Relaxed crystal structures

ZnSe2 (Pa-3), relaxed in r2SCAN:
{"group": "Pa-3", "cell": {"a": 6.307}, "sites": [["Zn", "4a", 0, 0, 0], ["Se", "8c", 0.3917, 0.3917, 0.3917]]}

Zn2GeSe4 (I-42m), relaxed in r2SCAN:
{"group": "I-42m", "cell": {"a": 5.702, "c": 10.571}, "sites": [["Ge", "2a", 0, 0, 0], ["Zn", "4d", 0, 0.5, 0.25], ["Se", "8i", 0.2513, 0.2513, 0.1167]]}

Zn3As2Se6 (I-43m), relaxed in r2SCAN:
{"group": "I-43m", "cell": {"a": 10.614}, "sites": [["Zn", "12d", 0.25, 0.5, 0], ["As", "8c", 0.2631, 0.2631, 0.2631], ["Se", "24g", 0.1134, 0.1134, 0.3499]]}

HgZnSe2 (Pna21), relaxed in r2SCAN:
{"group": "Pna2_1", "cell": {"a": 7.207, "b": 8.37, "c": 6.862}, "sites": [["Zn", "4a", 0.0786, 0.1257, 0], ["Hg", "4a", 0.4122, 0.1243, 0.5026], ["Se", "4a", 0.4035, 0.1386, 0.8918], ["Se", "4a", 0.068, 0.1112, 0.358]]}

ZnTeSe2 (I-43m), relaxed in r2SCAN:
{"group": "I-43m", "cell": {"a": 11.43}, "sites": [["Zn", "12d", 0.25, 0.5, 0], ["Te", "12e", 0.2597, 0, 0], ["Se", "24g", 0.1332, 0.1332, 0.3794]]}

Zn3Sb2Se6 (I-43m), relaxed in r2SCAN:
{"group": "I-43m", "cell": {"a": 10.859}, "sites": [["Zn", "12d", 0.25, 0.5, 0], ["Sb", "8c", 0.2731, 0.2731, 0.2731], ["Se", "24g", 0.1146, 0.1146, 0.358]]}

Cs2Zn3Se4 (Ibam), relaxed in r2SCAN:
{"group": "Ibam", "cell": {"a": 6.054, "b": 11.855, "c": 14.497}, "sites": [["Cs", "8j", 0.2321, 0.1209, 0], ["Zn", "4b", 0.5, 0, 0.25], ["Zn", "8g", 0, 0.2284, 0.25], ["Se", "16k", 0.2224, 0.3675, 0.1545]]}

Hg3Zn4Se7 (P63), relaxed in r2SCAN:
{"group": "P6_3", "cell": {"a": 10.981, "c": 6.813}, "sites": [["Zn", "2b", "1/3", "2/3", 0], ["Zn", "6c", 0.1803, 0.2284, -0.0031], ["Hg", "6c", 0.4706, 0.0867, 0.0001], ["Se", "2b", "1/3", "2/3", 0.3578], ["Se", "6c", 0.1783, 0.2257, 0.3603], ["Se", "6c", 0.4672, 0.1084, 0.3905]]}

HgZnSe2 (I-42d), relaxed in r2SCAN:
{"group": "I-42d", "cell": {"a": 5.942, "c": 11.706}, "sites": [["Hg", "4a", 0, 0, 0], ["Zn", "4b", 0, 0, 0.5], ["Se", "8d", 0.2816, 0.25, 0.125]]}

HgZnSe2 (P4122), relaxed in r2SCAN:
{"group": "P4_122", "cell": {"a": 4.108, "c": 26.181}, "sites": [["Hg", "4a", 0, 0.2013, 0], ["Zn", "4c", 0.2859, 0.2859, 0.375], ["Se", "8d", 0.3794, 0.7931, 0.4259]]}
